Relaxed structures from a DFT study of these cases:
- the reaction Ga(HCOO)* + F* + HCOOH(g) → Ga(HCOO)2* + HF(g) at a top Ga atom (originally bonded to 5 F) on GaF3(01-12) at its fivefold site
- the reaction Ga(HCOO)2* + F* → Ga vacancy + GaF(HCOO)2(g) at a top Ga atom (originally bonded to 5 F) on GaF3(01-12) at its fivefold site
- the reaction Ga* + 3 F* → Ga vacancy + GaF3(g) at a top Ga atom (originally bonded to 5 F) on GaF3(01-12) at its fivefold site
- the reaction Ga* + 3 F* + 2 HCOOH(g) → Ga vacancy + GaF(HCOO)2(g) + 2 HF(g) at a top Ga atom (originally bonded to 5 F) on GaF3(01-12) at its fivefold site
- the vacancy left by removing a top Ga atom (originally bonded to 5 F) and 3 F on GaF3(01-12) at its fivefold site
- the etch reaction GaF3(s) + 2 HCOOH(g) → GaF(HCOO)2(g) + 2 HF(g) of bulk GaF3 (R-3c)
- a top Ga atom (originally bonded to 5 F) carrying 1 HCOO (the surface has 1 F fewer) on GaF3(01-12) at its fivefold site
- a top Ga atom (originally bonded to 5 F) carrying 2 HCOO (the surface has 2 F fewer) on GaF3(01-12) at its fivefold site

They can include metastable forms and reference structures, such as a clean host or a free molecule. Learned potentials proposed many of the starting structures, and made any amorphous part.

A slab (C2F142Ga48H2O4), relaxed in r2SCAN+rVV10 with the first 56 atoms held:
198
Lattice="14.2072 0 0 0.9766 14.1736 0 0 0 30" pbc="T T F"
F 6.819 0.623 6
F 13.922 0.623 6
F 3.511 4.167 6.001
F 10.614 4.166 6
F 7.306 7.71 6
F 14.411 7.71 6
F 3.999 11.253 6
F 11.103 11.253 6
F 2.131 0.551 7.268
F 9.235 0.551 7.268
F 4.355 1.89 7.332
F 11.459 1.89 7.331
F 5.927 4.095 7.269
F 13.031 4.095 7.268
F 1.047 5.433 7.332
F 8.151 5.433 7.331
F 2.62 7.638 7.269
F 9.723 7.638 7.268
F 4.843 8.977 7.332
F 11.947 8.977 7.331
F 6.415 11.182 7.269
F 13.519 11.181 7.269
F 1.536 12.52 7.332
F 8.639 12.52 7.331
Ga 0.254 0.226 7.605
Ga 7.357 0.226 7.605
Ga 4.05 3.77 7.606
Ga 11.153 3.77 7.605
Ga 0.742 7.313 7.606
Ga 7.846 7.313 7.605
Ga 4.538 10.857 7.606
Ga 11.642 10.857 7.605
Ga 3.792 0.278 8.02
Ga 10.896 0.278 8.02
Ga 0.484 3.821 8.02
Ga 7.588 3.821 8.02
Ga 4.28 7.365 8.02
Ga 11.384 7.365 8.02
Ga 0.973 10.908 8.02
Ga 8.076 10.908 8.02
F 7.137 2.047 8.249
F 14.241 2.047 8.249
F 2.252 3.317 8.225
F 9.355 3.317 8.225
F 3.829 5.591 8.25
F 10.933 5.591 8.249
F 6.048 6.86 8.226
F 13.151 6.86 8.225
F 7.626 9.134 8.249
F 14.729 9.134 8.25
F 2.74 10.403 8.226
F 9.844 10.403 8.225
F 4.318 12.678 8.249
F 11.421 12.678 8.249
F 6.536 13.947 8.225
F 13.639 13.947 8.225
F 4.576 3.445 9.462
F 11.677 3.43 9.457
F 1.233 7.018 9.505
F 8.359 6.987 9.462
F 5.07 10.537 9.464
F 12.139 10.562 9.496
F 1.759 14.076 9.461
F 8.855 14.079 9.469
F 3.423 0.885 9.709
F 10.525 0.862 9.717
F 7.211 4.418 9.711
F 14.299 4.432 9.698
F 3.907 7.968 9.71
F 11.006 7.974 9.697
F 7.724 11.508 9.717
F 14.818 11.513 9.707
F 1.01 2.243 10.84
F 2.461 4.43 10.846
F 11.899 5.77 10.829
F 2.964 11.523 10.849
F 5.774 0.894 10.867
F 12.877 0.883 10.857
F 8.115 2.241 10.88
F 9.561 4.421 10.858
F 4.819 5.787 10.876
F 6.249 7.973 10.855
F 13.368 7.976 10.925
F 1.521 9.315 10.908
F 8.6 9.328 10.88
F 10.066 11.533 10.927
F 5.304 12.883 10.871
F 12.41 12.862 10.918
Ga 0.472 0.468 11.211
Ga 7.579 0.462 11.224
Ga 4.267 4.016 11.207
Ga 11.368 4 11.203
Ga 8.05 7.553 11.212
Ga 4.764 11.102 11.214
Ga 0.959 7.558 11.308
Ga 11.868 11.085 11.297
Ga 0.714 4.015 11.443
Ga 11.603 7.546 11.446
Ga 4.032 0.48 11.477
Ga 11.136 0.46 11.487
Ga 7.82 4.015 11.48
Ga 4.509 7.565 11.479
Ga 1.218 11.098 11.464
Ga 8.322 11.103 11.494
F 2.222 0.073 11.832
F 9.324 0.056 11.845
F 3.734 2.31 11.837
F 10.839 2.294 11.83
F 6.01 3.597 11.834
F 13.117 3.599 11.83
F 0.408 5.824 11.84
F 7.518 5.84 11.839
F 2.722 7.111 11.83
F 9.79 7.114 11.796
F 4.229 9.396 11.84
F 11.288 9.36 11.816
F 13.637 10.637 11.804
F 6.509 10.689 11.831
F 0.932 12.931 11.83
F 8.011 12.933 11.848
F 0.108 1.148 12.975
F 7.216 1.102 12.996
F 3.888 4.647 12.98
F 11.009 4.621 12.979
F 7.659 8.18 12.982
F 4.423 11.754 12.984
F 0.685 8.141 13.122
F 11.592 11.663 13.086
F 4.567 0.155 13.24
F 11.695 0.152 13.24
F 1.244 3.613 13.194
F 8.36 3.679 13.238
F 12.105 7.091 13.169
F 5.021 7.23 13.248
F 1.823 10.749 13.199
F 8.843 10.743 13.251
F 12.397 9.423 14.245
F 13.965 11.799 14.239
F 1.55 5.926 14.287
F 6.286 4.607 14.442
F 10.023 8.099 14.365
F 2.119 13.163 14.359
F 9.599 1.014 14.497
F 2.506 1.12 14.46
F 11.977 2.431 14.453
F 4.889 2.463 14.494
F 8.637 5.979 14.508
F 2.947 8.198 14.498
F 5.354 9.536 14.486
F 6.793 11.646 14.519
F 9.155 13.062 14.473
F 13.387 4.55 14.613
Ga 7.797 0.678 14.679
Ga 0.713 0.773 14.656
Ga 11.55 4.204 14.669
Ga 4.498 4.261 14.655
Ga 8.23 7.778 14.671
Ga 4.988 11.341 14.675
Ga 12.246 11.232 14.824
Ga 1.196 7.716 14.906
Ga 1.027 4.263 14.994
Ga 11.806 7.737 14.962
Ga 1.488 11.437 14.962
Ga 11.415 0.642 15.098
Ga 4.303 0.692 15.096
Ga 8.073 4.207 15.099
Ga 4.735 7.797 15.1
Ga 8.647 11.284 15.112
F 13.617 7.243 15.266
F 3.313 10.893 15.319
F 6.145 0.238 15.377
F 13.314 0.299 15.383
F 7.609 2.36 15.424
F 9.914 3.741 15.376
F 2.849 3.795 15.356
F 4.283 5.925 15.433
F 11.349 5.877 15.395
F 6.59 7.329 15.371
F 10.482 10.851 15.359
F 4.799 13.022 15.425
F 11.985 12.996 15.436
F 0.564 2.464 15.466
F 8.133 9.436 15.463
O 0.73 9.592 15.551
C 14.054 9.761 16.512
O 13.114 10.553 16.466
F 11.513 8.247 16.611
F 1.261 12.032 16.598
F 3.933 1.252 16.705
F 11.121 1.275 16.696
F 7.702 4.747 16.714
O 1.56 7.12 16.711
F 4.438 8.334 16.732
F 8.294 11.854 16.719
O 0.891 4.947 16.758
C 1.269 6.037 17.275
H 14.182 9.142 17.404
H 1.347 6.03 18.368

A slab (C2F142Ga48H2O4), relaxed in r2SCAN+rVV10 with the first 56 atoms held:
198
Lattice="14.2072 0 0 0.9766 14.1736 0 0 0 30" pbc="T T F"
F 6.819 0.623 6
F 13.922 0.623 6
F 3.511 4.167 6.001
F 10.614 4.166 6
F 7.306 7.71 6
F 14.411 7.71 6
F 3.999 11.253 6
F 11.103 11.253 6
F 2.131 0.551 7.268
F 9.235 0.551 7.268
F 4.355 1.89 7.332
F 11.459 1.89 7.331
F 5.927 4.095 7.269
F 13.031 4.095 7.268
F 1.047 5.433 7.332
F 8.151 5.433 7.331
F 2.62 7.638 7.269
F 9.723 7.638 7.268
F 4.843 8.977 7.332
F 11.947 8.977 7.331
F 6.415 11.182 7.269
F 13.519 11.181 7.269
F 1.536 12.52 7.332
F 8.639 12.52 7.331
Ga 0.254 0.226 7.605
Ga 7.357 0.226 7.605
Ga 4.05 3.77 7.606
Ga 11.153 3.77 7.605
Ga 0.742 7.313 7.606
Ga 7.846 7.313 7.605
Ga 4.538 10.857 7.606
Ga 11.642 10.857 7.605
Ga 3.792 0.278 8.02
Ga 10.896 0.278 8.02
Ga 0.484 3.821 8.02
Ga 7.588 3.821 8.02
Ga 4.28 7.365 8.02
Ga 11.384 7.365 8.02
Ga 0.973 10.908 8.02
Ga 8.076 10.908 8.02
F 7.137 2.047 8.249
F 14.241 2.047 8.249
F 2.252 3.317 8.225
F 9.355 3.317 8.225
F 3.829 5.591 8.25
F 10.933 5.591 8.249
F 6.048 6.86 8.226
F 13.151 6.86 8.225
F 7.626 9.134 8.249
F 14.729 9.134 8.25
F 2.74 10.403 8.226
F 9.844 10.403 8.225
F 4.318 12.678 8.249
F 11.421 12.678 8.249
F 6.536 13.947 8.225
F 13.639 13.947 8.225
F 4.576 3.431 9.455
F 11.685 3.437 9.456
F 1.226 7.025 9.517
F 8.354 7.017 9.479
F 5.061 10.533 9.463
F 12.167 10.541 9.464
F 1.749 14.069 9.463
F 8.855 14.077 9.462
F 3.409 0.875 9.71
F 10.518 0.875 9.71
F 7.205 4.423 9.701
F 14.319 4.412 9.712
F 3.906 7.987 9.698
F 11.067 7.961 9.723
F 7.698 11.506 9.71
F 14.802 11.493 9.715
F 2.465 4.41 10.848
F 9.571 4.419 10.836
F 4.83 5.776 10.834
F 6.268 7.993 10.838
F 2.944 11.504 10.847
F 5.759 0.891 10.853
F 12.866 0.881 10.86
F 1.015 2.228 10.862
F 8.116 2.244 10.854
F 11.945 5.781 10.888
F 8.612 9.335 10.924
F 10.05 11.527 10.854
F 5.286 12.872 10.879
F 12.391 12.871 10.889
F 13.382 7.972 10.999
F 1.501 9.313 10.957
Ga 0.464 0.461 11.212
Ga 7.566 0.477 11.209
Ga 4.272 4.009 11.198
Ga 11.377 4.011 11.198
Ga 4.745 11.091 11.212
Ga 11.849 11.092 11.216
Ga 0.977 7.533 11.333
Ga 8.057 7.557 11.266
Ga 4.536 7.553 11.44
Ga 4.02 0.474 11.477
Ga 11.121 0.474 11.479
Ga 0.725 3.996 11.477
Ga 7.824 4.019 11.459
Ga 11.619 7.548 11.523
Ga 1.198 11.099 11.481
Ga 8.304 11.116 11.477
F 2.21 0.052 11.831
F 9.312 0.063 11.833
F 3.732 2.301 11.836
F 10.838 2.301 11.835
F 6.013 3.586 11.816
F 13.119 3.575 11.827
F 7.503 5.83 11.816
F 2.758 7.083 11.803
F 9.812 7.073 11.765
F 4.24 9.378 11.848
F 11.329 9.391 11.83
F 6.492 10.694 11.829
F 13.596 10.695 11.843
F 0.905 12.933 11.833
F 8.001 12.95 11.823
F 0.432 5.801 11.868
F 0.089 1.105 12.984
F 7.194 1.128 12.977
F 11.002 4.643 12.963
F 3.9 4.657 12.962
F 7.671 8.135 13.042
F 4.346 11.731 12.981
F 11.462 11.71 13.003
F 4.553 0.128 13.237
F 11.653 0.115 13.238
F 1.266 3.614 13.23
F 8.371 3.658 13.205
F 5.161 7.188 13.169
F 0.734 8.06 13.152
F 1.753 10.826 13.235
F 8.841 10.856 13.233
F 12.085 7.236 13.312
F 10.019 8.426 13.963
F 8.652 6.002 14.332
F 3.124 8.185 14.269
F 2.474 1.044 14.442
F 4.874 2.443 14.427
F 11.991 2.418 14.436
F 6.284 4.583 14.424
F 1.651 5.904 14.407
F 6.712 11.76 14.369
F 9.584 1.058 14.454
F 13.396 4.559 14.471
F 13.803 11.618 14.463
F 2.028 13.094 14.489
F 9.128 13.134 14.494
Ga 4.49 4.236 14.636
Ga 11.594 4.206 14.629
F 5.365 9.577 14.597
Ga 0.671 0.722 14.671
Ga 7.772 0.762 14.671
Ga 11.993 11.34 14.703
Ga 4.937 11.388 14.668
Ga 8.361 7.825 14.781
F 12.274 9.514 14.758
Ga 1.409 7.707 14.906
Ga 8.113 4.287 15.035
Ga 4.837 7.761 14.966
Ga 4.278 0.709 15.084
Ga 11.38 0.683 15.085
Ga 1.014 4.225 15.071
Ga 11.358 7.775 15.094
Ga 1.428 11.337 15.075
Ga 8.485 11.386 15.074
F 9.947 3.766 15.329
F 8.005 9.575 15.347
F 6.131 0.297 15.376
F 13.238 0.253 15.37
F 7.625 2.431 15.425
F 2.873 3.776 15.385
F 4.341 5.929 15.379
F 11.385 5.872 15.386
F 6.628 7.385 15.407
F 1.048 9.522 15.367
F 3.316 10.918 15.405
F 10.335 10.962 15.442
F 0.534 2.384 15.458
O 13.84 7.347 15.53
F 4.783 13.046 15.462
F 11.891 13.02 15.459
F 9.653 7.632 16.131
F 7.764 4.864 16.641
F 3.924 1.301 16.685
F 11.053 1.274 16.691
F 0.653 4.806 16.684
O 2.159 7.531 16.708
C 13.401 7.632 16.68
O 4.326 8.186 16.739
F 1.084 11.881 16.701
F 8.063 11.943 16.675
O 12.185 7.906 16.828
C 3.21 7.918 17.269
H 14.059 7.64 17.55
H 3.172 8.037 18.358
